Relaxed point defects in Zr4Al3 (P6/mmm)

Each is one defect in a periodic cell, named by the atoms that it adds and removes. Nearby atoms may have rearranged, and its site needn't be the most stable one. Unless it was free, the lattice is the bulk crystal's, which may come from another functional.

One interstitial He atom (Al9HeZr12, net moment 0.1 μB), relaxed in r2SCAN with the lattice free:
22
Lattice="-2.7417 4.7259 -10.8015 0.001 0 -16.203 -2.7437 -4.7259 21.6045" pbc="T T T"
Al -1.412 2.342 -16.224
Zr -0.033 -0.004 -14.784
Zr -2.787 1.597 -13.505
Zr -0.047 -0.004 -12.211
Al -1.416 2.354 -10.818
Zr -0.061 -0.004 -9.408
Zr -2.805 1.575 -8.108
Zr -0.039 -0.004 -6.823
Al -2.786 -0.004 -5.418
Al -1.418 2.345 -5.375
Zr -2.867 -1.722 -2.702
He -1.737 -0.004 -2.658
Zr -2.867 1.714 -2.702
Al -1.413 -2.35 -0.021
Al -2.8 -0.004 0.055
Zr -2.788 -1.604 2.698
Al -1.417 -2.361 5.385
Al -2.783 -0.004 5.371
Zr -5.426 -0.004 6.758
Zr -2.806 -1.583 8.095
Zr -5.432 -0.004 9.436
Al -1.419 -2.352 10.828
